Relaxed point defects in HgCd4S5 (R3m)

Each is one defect in a periodic cell, named by the atoms that it adds and removes. Nearby atoms may have rearranged, and its site needn't be the most stable one. Unless it was free, the lattice is the bulk crystal's, which may come from another functional.

One S vacancy (Cd28Hg7S34, charge +2), relaxed in r2SCAN:
69
Lattice="-8.3297 -7.2137 0 2.0824 -10.8206 0 0 -2.4046 16.9828" pbc="T T T"
Hg -2.071 -10.868 0.066
Hg 2.003 -10.8 0.083
Hg -2.002 -3.594 0.072
Hg -3.645 -14.718 0.198
Hg -6.227 -10.24 0.223
Hg -0.516 -7.485 0.22
S -4.166 -7.21 2.533
S -6.236 -18.063 2.588
S -4.178 -14.417 2.589
S -6.243 -10.823 2.612
S -2.061 -10.785 2.577
S 0.008 -7.199 2.605
S -2.121 -3.6 2.582
Cd -6.247 -15.674 3.422
Cd -4.116 -12 3.421
Cd -0.005 -12.021 3.443
Cd -0.043 -4.775 3.425
Cd -6.218 -8.394 3.485
Cd -2.108 -8.394 3.479
Cd -4.177 -4.836 3.472
S -6.245 -15.623 5.941
S -4.168 -12.022 5.94
S 0.004 -4.815 5.941
S 0.004 -12.013 5.958
S -6.248 -8.406 5.989
S -2.084 -8.413 5.984
S -4.171 -4.808 5.977
Cd -4.176 -16.822 6.814
Cd -6.243 -13.226 6.788
Cd -2.08 -13.214 6.777
Cd -4.167 -9.629 6.798
Cd 0.012 -9.614 6.798
Cd -2.079 -6.002 6.792
Cd -0.007 -2.416 6.776
S -6.244 -13.237 9.332
S -2.057 -13.203 9.313
S -4.167 -9.62 9.332
S 0.017 -9.606 9.342
S -2.11 -5.996 9.326
S -0.002 -2.443 9.313
S -4.18 -16.823 9.355
Cd -6.249 -18.092 10.098
Cd -4.122 -14.401 10.103
Cd -6.24 -10.832 10.129
Cd -2.075 -10.804 10.125
Cd -4.177 -7.221 10.13
Cd -0.036 -7.188 10.104
Cd -2.088 -3.606 10.16
S -6.254 -18.081 12.689
S -4.122 -14.41 12.694
S -6.251 -10.793 12.688
S -2.104 -10.834 12.685
S -4.141 -7.222 12.691
S -0.034 -7.185 12.697
S -2.084 -3.606 12.714
Cd -6.245 -15.635 12.918
Cd -2.06 -15.664 13.498
Cd -4.201 -12 13.491
Cd -0.043 -12.025 13.488
Cd -2.082 -8.46 13.497
Cd -6.209 -8.396 13.5
Cd 0.019 -4.772 13.49
S -2.026 -15.622 16.061
S -4.117 -12.046 16.055
S -0.013 -12.028 16.05
S -6.314 -8.439 16.062
S -2.115 -8.378 16.061
S 0.003 -4.785 16.055
Hg -4.204 -9.627 16.959

One S vacancy (Cd28Hg7S34, charge -2), loosely relaxed in r2SCAN:
69
Lattice="-8.3297 -7.2137 0 2.0824 -10.8206 0 0 -2.4046 16.9828" pbc="T T T"
Hg 0.25 -6.592 0.017
S -4.206 -14.404 2.298
S -6.254 -18.014 2.522
S -2.106 -10.807 2.541
S -6.261 -10.832 2.604
S -4.187 -7.217 2.559
S -0.021 -7.228 2.649
S -2.095 -3.616 2.561
Cd -4.276 -4.754 3.245
Cd -6.181 -15.582 3.309
Cd -4.18 -12.107 3.304
Cd -0.005 -12.01 3.308
Cd -6.274 -8.427 3.34
Cd -2.109 -8.42 3.387
Cd -0.011 -4.82 3.415
S -6.225 -15.639 5.924
S -4.155 -12.046 5.919
S 0.016 -12.007 5.912
S -6.236 -8.422 5.939
S -4.148 -4.814 5.88
S -2.092 -8.424 5.982
S -0.006 -4.812 5.998
Cd -2.058 -13.238 6.734
Cd -4.134 -16.832 6.753
Cd -6.237 -13.244 6.774
Cd -4.171 -9.653 6.783
Cd 0.017 -9.609 6.777
Cd -2.095 -6.017 6.809
Cd 0.005 -2.394 6.772
S -4.12 -16.838 9.316
S -6.232 -13.24 9.344
S -2.021 -13.22 9.301
S 0.039 -2.41 9.329
S -4.136 -9.63 9.35
S 0.018 -9.613 9.35
S -2.026 -6.024 9.385
Cd -4.112 -14.419 10.143
Cd -6.215 -18.036 10.17
Cd -6.218 -10.836 10.211
Cd -2.056 -10.836 10.231
Cd -4.131 -7.22 10.217
Cd -2.041 -3.602 10.22
Cd 0.053 -7.237 10.303
S -6.205 -18.08 12.696
S -4.071 -14.41 12.664
S -6.205 -10.84 12.746
S -2.073 -10.845 12.775
S -4.107 -7.202 12.752
S -2 -3.574 12.758
S 0.127 -7.29 12.865
Cd -2.005 -15.601 13.644
Cd -6.194 -8.437 13.649
Cd -6.049 -15.709 13.691
Cd -4.152 -12.064 13.693
Cd 0.043 -11.991 13.696
Cd -2.045 -8.436 13.686
Cd 0.052 -4.833 13.673
Hg -4.749 -16.383 16.013
S -2.079 -15.484 16.152
S -4.423 -12.31 16.201
S 0.058 -11.66 16.214
S -2.247 -8.524 16.191
S -6.241 -8.31 16.157
S -0.012 -4.804 16.186
Hg 2.062 -13.18 16.834
Hg -2.008 -13.026 16.877
Hg -4.395 -9.868 16.925
Hg -2.2 -6.053 16.897
Hg -6.595 -13.962 16.97

One S vacancy (Cd28Hg7S34, charge +1, atomic moments summing to 0.6 μB), relaxed in r2SCAN:
69
Lattice="-8.3297 -7.2137 0 2.0824 -10.8206 0 0 -2.4046 16.9828" pbc="T T T"
Hg -2.055 -10.856 0.054
Hg 2.017 -10.833 0.062
Hg -2.032 -3.595 0.054
Hg -3.711 -14.683 0.177
Hg -6.223 -10.309 0.203
Hg -0.436 -7.44 0.197
S -4.169 -7.208 2.54
S -6.24 -18.059 2.595
S -4.182 -14.416 2.614
S -6.243 -10.823 2.63
S -2.064 -10.782 2.59
S 0.009 -7.195 2.629
S -2.122 -3.596 2.593
Cd -6.249 -15.672 3.422
Cd -4.118 -12.001 3.419
Cd -0.006 -12.019 3.435
Cd -0.043 -4.773 3.421
Cd -6.222 -8.391 3.471
Cd -2.111 -8.392 3.467
Cd -4.176 -4.835 3.46
S -6.247 -15.625 5.956
S -4.167 -12.019 5.952
S 0.002 -12.011 5.964
S -6.248 -8.405 5.99
S -2.085 -8.412 5.987
S -4.171 -4.808 5.98
S 0.003 -4.812 5.952
Cd -4.174 -16.822 6.809
Cd -6.244 -13.224 6.782
Cd -2.08 -13.215 6.772
Cd -4.168 -9.625 6.793
Cd 0.008 -9.613 6.795
Cd -2.08 -6.002 6.787
Cd -0.006 -2.413 6.771
S -6.245 -13.237 9.328
S -2.058 -13.204 9.309
S -4.166 -9.619 9.327
S 0.016 -9.607 9.339
S -2.109 -5.998 9.322
S 0.001 -2.44 9.308
S -4.179 -16.824 9.35
Cd -6.249 -18.09 10.104
Cd -4.123 -14.401 10.107
Cd -6.238 -10.832 10.132
Cd -2.076 -10.806 10.13
Cd -4.177 -7.221 10.137
Cd -0.035 -7.188 10.11
Cd -2.086 -3.606 10.159
S -6.253 -18.084 12.683
S -4.122 -14.41 12.686
S -6.249 -10.797 12.678
S -2.1 -10.834 12.677
S -4.146 -7.222 12.684
S -0.034 -7.186 12.689
S -2.082 -3.607 12.699
Cd -6.245 -15.637 12.933
Cd -2.056 -15.664 13.517
Cd -4.197 -12 13.51
Cd -0.043 -12.03 13.512
Cd -2.087 -8.459 13.514
Cd -6.208 -8.403 13.522
Cd 0.018 -4.771 13.509
S -2.05 -15.602 16.059
S -4.112 -12.053 16.054
S 0.01 -12.02 16.054
S -6.327 -8.44 16.062
S -2.106 -8.375 16.058
S 0.001 -4.819 16.054
Hg -4.198 -9.623 16.935

One S vacancy (Cd28Hg7S34, charge -1, atomic moments summing to 0.7 μB), relaxed in r2SCAN:
69
Lattice="-8.3297 -7.2137 0 2.0824 -10.8206 0 0 -2.4046 16.9828" pbc="T T T"
S -4.214 -14.397 2.285
S -6.254 -18.027 2.539
S -6.27 -10.87 2.495
S -2.106 -10.8 2.536
S -4.192 -7.204 2.552
S 0.013 -7.197 2.567
S -2.11 -3.605 2.555
Cd -6.184 -15.59 3.321
Cd -4.185 -12.09 3.312
Cd -0.018 -12.008 3.345
Cd -6.266 -8.468 3.312
Cd -2.085 -8.396 3.346
Cd -4.276 -4.748 3.273
Cd -0.021 -4.8 3.409
S -6.228 -15.636 5.913
S -4.156 -12.042 5.904
S 0.005 -12.013 5.931
S -6.237 -8.433 5.905
S -2.076 -8.409 5.933
S -4.162 -4.812 5.883
S 0 -4.803 5.978
Cd -4.146 -16.847 6.752
Cd -6.235 -13.24 6.777
Cd -2.073 -13.24 6.764
Cd -4.155 -9.639 6.755
Cd 0.013 -9.608 6.777
Cd -2.093 -6.01 6.796
Cd 0.008 -2.388 6.786
S -4.128 -16.841 9.322
S -6.228 -13.237 9.347
S -2.047 -13.236 9.331
S -4.135 -9.627 9.324
S 0.032 -2.392 9.348
S 0.018 -9.614 9.35
S -2.029 -6.021 9.371
Cd -6.219 -18.019 10.202
Cd -4.136 -14.437 10.185
Cd -6.217 -10.826 10.193
Cd -2.062 -10.836 10.211
Cd -4.128 -7.225 10.198
Cd -2.044 -3.607 10.212
Cd 0.049 -7.234 10.283
S -4.102 -14.427 12.74
S -6.214 -10.83 12.738
S -4.105 -7.211 12.743
S -6.208 -18.037 12.76
S -2.067 -10.843 12.764
S -2.007 -3.589 12.764
S 0.128 -7.283 12.855
Cd -2 -15.624 13.634
Cd -6.189 -8.436 13.621
Cd -6.076 -15.687 13.727
Cd -4.15 -12.032 13.671
Cd 0.029 -12.009 13.676
Cd -2.039 -8.434 13.653
Cd 0.053 -4.835 13.657
S -2.167 -15.513 16.144
S -6.292 -8.261 16.136
S -4.409 -12.202 16.188
S 0.075 -11.769 16.205
S -2.141 -8.493 16.175
S 0.031 -4.891 16.184
Hg -4.81 -16.398 16.395
Hg -6.471 -13.95 16.866
Hg -2.055 -13.041 16.897
Hg -4.346 -9.734 16.943
Hg -8.312 -9.65 16.901
Hg 0.301 -9.148 16.937
Hg -2.236 -6.02 16.919

One Hg vacancy (Cd28Hg6S35, charge -2), relaxed in r2SCAN:
69
Lattice="-8.3297 -7.2137 0 2.0824 -10.8206 0 0 -2.4046 16.9828" pbc="T T T"
S -6.249 -18.039 2.404
S -4.184 -14.435 2.543
S -6.242 -10.805 2.544
S -4.168 -7.227 2.549
S 0.013 -7.21 2.542
S -2.095 -3.6 2.543
S -2.072 -10.833 2.554
Cd -6.253 -15.738 3.314
Cd -4.168 -12.03 3.322
Cd 0.09 -11.981 3.324
Cd -6.334 -8.365 3.321
Cd -2.072 -8.42 3.334
Cd -4.175 -4.815 3.329
Cd 0.001 -4.801 3.326
S -6.247 -15.623 5.925
S -4.165 -12.024 5.921
S -0.008 -12.03 5.932
S -6.239 -8.421 5.929
S -2.075 -8.416 5.928
S -4.169 -4.813 5.925
S 0 -4.803 5.922
Cd -4.173 -16.838 6.762
Cd -6.248 -13.224 6.762
Cd -2.087 -13.232 6.767
Cd -4.159 -9.622 6.765
Cd 0.011 -9.627 6.762
Cd -2.08 -6.01 6.76
Cd 0.002 -2.397 6.765
S -4.164 -16.831 9.326
S -6.247 -13.219 9.325
S -2.085 -13.226 9.329
S -4.16 -9.619 9.328
S 0.002 -9.615 9.326
S -2.084 -6.009 9.322
S 0 -2.404 9.326
Cd -6.246 -18.036 10.204
Cd -4.168 -14.429 10.199
Cd -6.247 -10.817 10.206
Cd -2.077 -10.822 10.202
Cd -4.165 -7.215 10.2
Cd 0 -7.211 10.198
Cd -2.082 -3.606 10.204
S -6.246 -18.038 12.732
S -4.167 -14.423 12.735
S -6.252 -10.816 12.732
S -2.073 -10.823 12.739
S -4.173 -7.215 12.738
S 0 -7.202 12.735
S -2.081 -3.604 12.731
Cd -6.252 -15.64 13.626
Cd -2.075 -15.624 13.629
Cd -4.173 -12.012 13.627
Cd -2.081 -8.414 13.624
Cd 0.004 -12.025 13.694
Cd -6.249 -8.417 13.696
Cd -0.002 -4.805 13.69
S -6.243 -15.618 16.151
S -2.103 -15.621 16.156
S 0.24 -12.165 16.176
S -4.158 -12.022 16.152
S -6.487 -8.554 16.177
S -2.077 -8.405 16.157
S 0.001 -4.541 16.171
Hg -4.149 -17.009 16.885
Hg -6.401 -13.159 16.889
Hg -1.946 -13.115 16.908
Hg -0.01 -9.796 16.886
Hg -4.307 -9.527 16.9
Hg -1.938 -5.916 16.886

One Hg vacancy (Cd28Hg6S35, charge -1, atomic moments summing to 0.7 μB), relaxed in r2SCAN:
69
Lattice="-8.3297 -7.2137 0 2.0824 -10.8206 0 0 -2.4046 16.9828" pbc="T T T"
S -6.245 -18.042 2.361
S -6.24 -10.801 2.549
S -2.069 -10.833 2.547
S -4.166 -7.223 2.539
S 0.013 -7.213 2.543
S -4.189 -14.434 2.557
S -2.094 -3.592 2.556
Cd -6.261 -15.759 3.334
Cd 0.102 -11.957 3.344
Cd -6.342 -8.348 3.337
Cd 0.002 -4.803 3.348
Cd -4.163 -12.02 3.35
Cd -2.077 -8.421 3.355
Cd -4.176 -4.815 3.356
S -6.248 -15.625 5.922
S -4.165 -12.023 5.925
S -0.006 -12.026 5.929
S -6.239 -8.419 5.924
S -2.075 -8.416 5.928
S -4.169 -4.812 5.929
S 0 -4.802 5.923
Cd -4.174 -16.839 6.767
Cd -6.249 -13.226 6.764
Cd -2.084 -13.229 6.769
Cd -4.16 -9.619 6.767
Cd 0.01 -9.624 6.771
Cd -2.081 -6.01 6.765
Cd 0.002 -2.394 6.768
S -4.165 -16.832 9.328
S -6.247 -13.221 9.324
S -2.086 -13.224 9.329
S -4.161 -9.619 9.327
S 0.001 -9.616 9.331
S -2.084 -6.008 9.324
S 0 -2.404 9.327
Cd -6.246 -18.037 10.192
Cd -4.167 -14.43 10.186
Cd -6.247 -10.818 10.189
Cd -2.078 -10.822 10.191
Cd -4.165 -7.216 10.186
Cd 0.001 -7.21 10.183
Cd -2.083 -3.605 10.189
S -6.251 -18.039 12.731
S -4.167 -14.425 12.735
S -0.003 -14.421 12.729
S -6.25 -10.816 12.729
S -2.078 -10.822 12.74
S -4.172 -7.216 12.735
S 0 -7.205 12.732
Cd -6.249 -15.643 13.596
Cd -2.076 -15.631 13.599
Cd -4.171 -12.018 13.602
Cd -2.08 -8.416 13.596
Cd -0.003 -4.802 13.632
Cd -0.001 -12.025 13.667
Cd -6.251 -8.419 13.652
S -6.263 -15.621 16.144
S -2.108 -15.625 16.147
S -4.141 -12.023 16.149
S -0.005 -4.661 16.146
S 0.237 -12.155 16.163
S -6.443 -8.506 16.157
S -2.072 -8.409 16.151
Hg -6.339 -13.157 16.94
Hg -1.931 -13.114 16.931
Hg -0.016 -9.79 16.928
Hg -4.304 -9.526 16.921
Hg -4.172 -16.952 16.955
Hg -2.006 -5.939 16.952

One Cd vacancy (Cd27Hg7S35, charge -2), relaxed in r2SCAN:
69
Lattice="-8.3297 -7.2137 0 2.0824 -10.8206 0 0 -2.4046 16.9828" pbc="T T T"
Hg -6.263 -10.869 0.022
Hg -2.033 -10.812 0.022
Hg -4.204 -7.182 0.029
Hg -2.08 -3.603 0.013
Hg -6.249 -18.021 0.213
Hg -4.177 -14.422 0.218
Hg -0.014 -7.208 0.216
S -6.235 -10.824 2.576
S -2.079 -10.815 2.576
S -4.167 -7.216 2.579
S -2.069 -3.61 2.572
S -6.243 -17.855 2.667
S -4.316 -14.519 2.671
S 0.166 -7.318 2.666
Cd -4.144 -12.123 3.339
Cd 0.091 -11.978 3.338
Cd -6.336 -8.384 3.341
Cd -2.003 -8.357 3.342
Cd 0.011 -4.92 3.337
Cd -4.24 -4.758 3.338
S -6.246 -15.634 5.78
S -4.176 -12.026 5.931
S -0.01 -12.02 5.929
S -6.237 -8.406 5.931
S -2.073 -8.43 5.931
S -4.162 -4.825 5.929
S 0.017 -4.805 5.928
Cd -4.252 -16.78 6.707
Cd -6.245 -13.338 6.706
Cd -2.089 -13.235 6.729
Cd -4.162 -9.623 6.735
Cd 0.094 -9.573 6.707
Cd -2.068 -6.019 6.727
Cd 0.003 -2.399 6.726
S -4.156 -16.834 9.301
S -6.245 -13.217 9.302
S -2.087 -13.231 9.307
S -4.164 -9.618 9.312
S -0.008 -9.623 9.302
S -2.073 -6.012 9.305
S 0 -2.399 9.305
Cd -6.246 -18.024 10.142
Cd -4.16 -7.212 10.15
Cd 0.013 -7.221 10.146
Cd -2.08 -3.608 10.146
Cd -4.174 -14.435 10.151
Cd -6.249 -10.822 10.152
Cd -2.082 -10.828 10.153
S -6.246 -18.034 12.691
S -4.166 -14.424 12.704
S -6.245 -10.817 12.703
S -2.085 -10.827 12.704
S -4.161 -7.216 12.7
S 0.004 -7.213 12.699
S -2.082 -3.606 12.696
Cd -6.246 -15.636 13.583
Cd -2.083 -15.631 13.575
Cd -4.169 -12.023 13.591
Cd 0.007 -12.022 13.583
Cd -6.248 -8.412 13.584
Cd -2.076 -8.421 13.573
Cd 0.001 -4.809 13.576
S -6.252 -15.668 16.099
S -2.106 -15.636 16.101
S -4.164 -12.022 16.118
S 0.031 -12.001 16.097
S -6.278 -8.392 16.099
S -2.07 -8.431 16.099
S 0.009 -4.782 16.1

One Cd vacancy (Cd27Hg7S35, charge -1, atomic moments summing to 0.7 μB), relaxed in r2SCAN:
69
Lattice="-8.3297 -7.2137 0 2.0824 -10.8206 0 0 -2.4046 16.9828" pbc="T T T"
Hg -6.249 -10.88 0.011
Hg -2.036 -10.809 0.016
Hg -4.198 -7.187 0.019
Hg -2.081 -3.615 0.005
Hg -6.239 -18.037 0.17
Hg -4.168 -14.437 0.185
Hg -0.016 -7.225 0.212
S -6.245 -17.909 2.63
S -4.289 -14.49 2.642
S -6.26 -10.816 2.565
S -2.097 -10.814 2.569
S -4.156 -7.207 2.57
S -2.065 -3.593 2.565
S 0.173 -7.322 2.659
Cd -4.176 -12.087 3.38
Cd 0.046 -11.97 3.38
Cd -6.3 -8.376 3.375
Cd -1.999 -8.352 3.365
Cd -0.002 -4.92 3.364
Cd -4.23 -4.755 3.364
S -6.24 -15.638 5.744
S -4.181 -12.028 5.941
S -0.005 -12.012 5.941
S -6.238 -8.402 5.937
S -2.072 -8.431 5.933
S -4.161 -4.823 5.931
S 0.018 -4.81 5.932
Cd -4.258 -16.77 6.72
Cd -6.249 -13.355 6.718
Cd -2.088 -13.234 6.746
Cd 0.105 -9.557 6.719
Cd -2.069 -6.021 6.744
Cd 0.006 -2.403 6.742
Cd -4.161 -9.62 6.753
S -4.156 -16.834 9.305
S -6.245 -13.219 9.304
S -2.086 -13.23 9.314
S -4.164 -9.618 9.319
S -0.006 -9.62 9.305
S -2.073 -6.012 9.314
S -0.001 -2.399 9.311
Cd -6.246 -18.023 10.139
Cd -6.249 -10.824 10.147
Cd -2.08 -10.825 10.148
Cd -4.161 -7.211 10.148
Cd -2.081 -3.609 10.148
Cd -4.173 -14.434 10.152
Cd 0.014 -7.22 10.15
S -6.249 -18.032 12.695
S -4.166 -14.425 12.711
S -6.244 -10.817 12.705
S -2.085 -10.825 12.706
S -4.16 -7.216 12.705
S 0.005 -7.208 12.71
S -2.086 -3.606 12.705
Cd -6.245 -15.637 13.569
Cd -2.086 -15.635 13.56
Cd -4.166 -12.024 13.571
Cd 0.004 -12.022 13.56
Cd -6.249 -8.412 13.553
Cd -2.074 -8.422 13.555
Cd 0.002 -4.803 13.555
S -6.259 -15.672 16.102
S -2.105 -15.634 16.106
S -4.166 -12.021 16.114
S 0.03 -12.007 16.094
S -6.278 -8.396 16.088
S -2.065 -8.431 16.098
S 0.008 -4.786 16.103

One interstitial S atom (Cd28Hg7S36, charge -2), relaxed in r2SCAN:
71
Lattice="-8.3297 -7.2137 0 2.0824 -10.8206 0 0 -2.4046 16.9828" pbc="T T T"
Hg -6.25 -10.829 0.031
Hg -2.079 -10.823 0.032
Hg -0.006 -7.213 0.029
Hg -2.081 -3.604 0.026
S -4.14 -14.154 2.388
S 1.841 -10.947 2.388
S -3.942 -7.356 2.386
S -2.08 -10.813 2.557
S -6.322 -10.705 2.566
S 0.14 -7.2 2.564
S -2.14 -3.731 2.561
Cd -6.16 -15.659 3.435
Cd -0.087 -12.149 3.367
Cd -4.224 -11.886 3.367
Cd -1.936 -8.419 3.369
Cd -6.275 -8.329 3.444
Cd -4.228 -4.862 3.443
Cd 0.002 -4.806 3.401
S -6.244 -6.009 4.245
S -4.11 -12.078 5.925
S 0.021 -11.948 5.924
S -2.168 -8.438 5.926
S 0.004 -4.81 5.935
S -6.45 -15.497 6.153
S -6.28 -8.655 6.152
S -3.95 -4.704 6.155
Cd -4.172 -16.84 6.715
Cd -1.995 -13.167 6.825
Cd -6.235 -13.136 6.815
Cd -4.171 -9.723 6.825
Cd -0.099 -9.575 6.826
Cd -2.005 -6.065 6.812
Cd -0.092 -2.45 6.825
S -4.167 -16.836 9.288
S -6.231 -13.167 9.377
S -2.088 -13.192 9.386
S -4.142 -9.623 9.386
S -0.026 -9.645 9.386
S -2.049 -6.041 9.376
S -0.047 -2.419 9.386
Cd -6.236 -18.033 10.137
Cd -4.168 -14.444 10.118
Cd -4.173 -7.203 10.134
Cd 0.047 -7.229 10.138
Cd -6.255 -10.772 10.184
Cd -2.09 -10.818 10.244
Cd -2.118 -3.636 10.168
S -6.239 -18.032 12.687
S -4.163 -14.456 12.668
S -6.248 -10.81 12.725
S -4.166 -7.206 12.684
S 0.01 -7.215 12.675
S -2.072 -3.596 12.707
S -2.105 -10.815 12.765
Cd -6.253 -15.63 13.533
Cd -2.067 -15.624 13.528
Cd -4.186 -12.067 13.531
Cd 0.004 -12.008 13.532
Cd -2.074 -8.389 13.531
Cd 0.001 -4.824 13.53
Cd -6.241 -8.404 13.56
S -6.279 -15.611 16.043
S -2.032 -15.607 16.036
S -4.174 -12.087 16.042
S -0.034 -11.991 16.044
S -2.046 -8.395 16.043
S -0.002 -4.853 16.041
S -6.242 -8.416 16.07
Hg -4.157 -16.796 16.922
Hg -4.128 -9.653 16.92
Hg -0.033 -2.426 16.921

One interstitial S atom (Cd28Hg7S36, charge -1, atomic moments summing to 0.7 μB), relaxed in r2SCAN:
71
Lattice="-8.3297 -7.2137 0 2.0824 -10.8206 0 0 -2.4046 16.9828" pbc="T T T"
Hg -6.259 -10.818 0.007
Hg -2.086 -10.805 0.008
Hg -4.216 -7.207 0.017
Hg -2.102 -3.609 0.002
S -4.17 -14.149 2.382
S 1.837 -10.92 2.377
S -2.12 -10.758 2.549
S -4.106 -7.266 2.524
S 0.038 -7.201 2.545
S -6.349 -10.737 2.554
S -2.137 -3.673 2.553
Cd -6.195 -15.632 3.268
Cd -0.124 -12.092 3.357
Cd -4.236 -11.869 3.368
Cd -2.034 -8.382 3.419
Cd -0.03 -4.815 3.405
Cd -6.403 -8.396 3.48
Cd -4.227 -4.724 3.477
S -4.18 -16.814 4.245
S -4.071 -12.083 5.914
S 0.067 -11.998 5.91
S 0.054 -4.868 5.938
S -6.289 -15.585 6.006
S -2.091 -8.456 5.966
S -6.237 -8.665 6.13
S -3.923 -4.723 6.138
Cd -4.035 -16.91 6.779
Cd -6.166 -13.203 6.777
Cd -1.967 -13.173 6.843
Cd -4.118 -9.735 6.841
Cd 0.013 -9.621 6.777
Cd -1.97 -6.078 6.847
Cd -0.047 -2.501 6.832
S -4.147 -16.836 9.321
S -6.23 -13.208 9.333
S 0.011 -9.635 9.334
S -2.075 -13.189 9.387
S -4.139 -9.632 9.388
S -2.049 -6.043 9.392
S -0.025 -2.431 9.377
Cd -6.228 -18.046 10.138
Cd -4.156 -14.43 10.139
Cd -6.245 -10.814 10.176
Cd -2.059 -10.8 10.227
Cd -4.159 -7.22 10.172
Cd 0.045 -7.238 10.161
Cd -2.105 -3.633 10.178
S -6.236 -18.03 12.686
S -4.166 -14.429 12.688
S 0.008 -14.415 12.714
S -6.248 -10.821 12.719
S -4.17 -7.207 12.715
S -0.006 -7.227 12.695
S -2.099 -10.807 12.753
Cd -6.25 -15.629 13.523
Cd -2.075 -15.616 13.521
Cd 0.004 -12.004 13.518
Cd -0.001 -4.826 13.518
Cd -4.176 -12.039 13.558
Cd -6.247 -8.416 13.553
Cd -2.089 -8.398 13.568
S -6.295 -15.602 16.044
S -2.05 -15.59 16.043
S -0.041 -11.986 16.039
S -0.021 -4.857 16.04
S -4.186 -12.025 16.088
S -6.28 -8.397 16.078
S -2.113 -8.417 16.094
Hg -4.167 -16.772 16.889
Hg -0.057 -2.444 16.881
Hg -0.019 -9.61 16.972

One interstitial Hg atom (Cd28Hg8S35, charge +2), relaxed in r2SCAN:
71
Lattice="-8.3297 -7.2137 0 2.0824 -10.8206 0 0 -2.4046 16.9828" pbc="T T T"
Hg -2.247 -10.594 0.002
Hg -4.343 -7.394 0.023
Hg -4.201 -14.561 0.137
Hg -6.193 -11.121 0.142
Hg -2.068 -4.793 0.761
S -6.216 -17.973 2.506
S -2.104 -10.763 2.51
S -4.16 -7.155 2.535
S 0.001 -7.174 2.516
S -4.162 -14.366 2.606
S -6.261 -10.769 2.595
S -2.079 -3.6 2.785
Cd -6.261 -15.589 3.426
Cd -4.154 -11.95 3.438
Cd 0.007 -11.85 3.359
Cd -2.08 -8.371 3.403
Cd -6.242 -8.349 3.415
Cd 0.102 -4.843 3.549
Cd -4.265 -4.816 3.558
S -6.258 -15.614 5.935
S -4.162 -11.993 5.944
S -0.004 -11.998 5.871
S -6.249 -8.389 5.923
S -2.079 -8.385 5.914
S -4.186 -4.792 6.04
S 0.009 -4.792 6.026
Cd -4.201 -16.829 6.813
Cd -6.223 -13.221 6.792
Cd -2.072 -13.176 6.782
Cd -4.159 -9.583 6.756
Cd -0.013 -9.606 6.767
Cd -2.085 -6.009 6.807
Cd -0.009 -2.355 6.76
S -4.181 -16.814 9.336
S -6.26 -13.194 9.31
S -2.075 -13.187 9.313
S -4.144 -9.582 9.282
S -0.013 -9.598 9.297
S -2.08 -5.988 9.333
S -0.014 -2.362 9.288
Cd -6.241 -10.772 10.037
Cd -6.27 -18.008 10.128
Cd -4.17 -14.393 10.066
Cd -2.087 -10.793 10.138
Cd -4.168 -7.192 10.104
Cd 0.001 -7.203 10.113
Cd -2.078 -3.579 10.108
S -4.236 -14.359 12.613
S -6.19 -10.733 12.585
S -6.275 -18.011 12.679
S -2.077 -10.773 12.7
S -4.162 -7.164 12.662
S 0.013 -7.174 12.677
S -2.078 -3.599 12.677
Cd -2.171 -15.565 13.321
Cd 0.1 -4.745 13.329
Cd -4.167 -11.979 13.438
Cd -6.253 -8.36 13.41
Cd -2.078 -8.345 13.402
Cd -6.253 -15.616 13.458
Cd -0.012 -12.012 13.469
S -2.328 -15.463 15.932
S 0.273 -4.711 15.947
S -6.21 -15.74 16.025
S -0.005 -12.176 16.036
S -4.356 -12.085 15.998
S -2.075 -8.75 15.997
S -6.165 -8.361 15.974
Hg -2.073 -4.784 16.023
Hg -6.104 -20.303 16.973
Hg 0.162 -9.848 16.966

S in place of one Hg atom (Cd28Hg6S36, charge +2), loosely relaxed in r2SCAN:
70
Lattice="-8.3297 -7.2137 0 2.0824 -10.8206 0 0 -2.4046 16.9828" pbc="T T T"
Hg -4.286 -14.592 0.027
Hg -4.181 -7.173 0.047
Hg -2.195 -11.029 0.147
Hg -5.782 -10.921 0.181
Hg 0.06 -6.789 0.226
Hg -2.501 -3.783 0.185
S -4.199 -14.432 2.545
S 2.007 -10.858 2.557
S -6.286 -10.82 2.589
S -2.106 -10.835 2.611
S -0.019 -7.261 2.628
S -4.208 -7.204 2.559
S -2.098 -3.621 2.611
Cd -6.238 -15.706 3.43
Cd -6.316 -8.382 3.407
Cd -2.16 -8.419 3.427
Cd -4.203 -12.053 3.465
Cd -0.01 -12.026 3.479
Cd -4.218 -4.813 3.459
Cd -0.021 -4.849 3.456
S -6.25 -8.416 5.933
S -2.086 -8.421 5.943
S -6.263 -15.639 5.951
S -4.183 -12.029 5.969
S -0.017 -12.031 5.993
S -4.184 -4.814 5.969
S -0.003 -4.795 5.962
Cd -4.185 -16.843 6.8
Cd -6.265 -13.24 6.798
Cd -2.104 -13.233 6.806
Cd -4.169 -9.616 6.786
Cd -0.012 -9.621 6.811
Cd -2.086 -6.017 6.769
Cd 0.005 -2.389 6.803
S -4.157 -16.836 9.336
S -6.242 -13.23 9.336
S -2.088 -13.206 9.343
S -4.138 -9.623 9.327
S -2.057 -6.011 9.307
S 0.022 -2.397 9.344
S 0.004 -9.603 9.356
Cd -6.241 -18.026 10.141
Cd -4.158 -14.434 10.133
Cd -6.219 -10.825 10.116
Cd -4.14 -7.212 10.099
Cd -2.083 -3.606 10.072
Cd -2.065 -10.815 10.183
Cd 0.01 -7.203 10.167
S -0.014 -14.422 12.645
S -6.219 -18.003 12.712
S -4.14 -14.425 12.693
S -6.175 -10.803 12.689
S -4.096 -7.202 12.655
S 0.028 -7.134 12.748
S -2.018 -10.809 12.762
Cd 0.068 -12.051 13.431
Cd -6.183 -8.377 13.415
Cd 0.025 -4.698 13.365
Cd -6.23 -15.593 13.472
Cd -2.069 -15.645 13.465
Cd -4.113 -12.041 13.484
Cd -2.036 -8.388 13.49
S -2.175 -15.676 16.028
S -6.229 -15.571 16.049
S -6.194 -8.444 15.957
S 0.228 -12.274 16.125
S -4.018 -11.972 16.053
S -2.046 -8.419 16.063
S -0.135 -4.359 16.095
S 1.9 -13.293 16.73
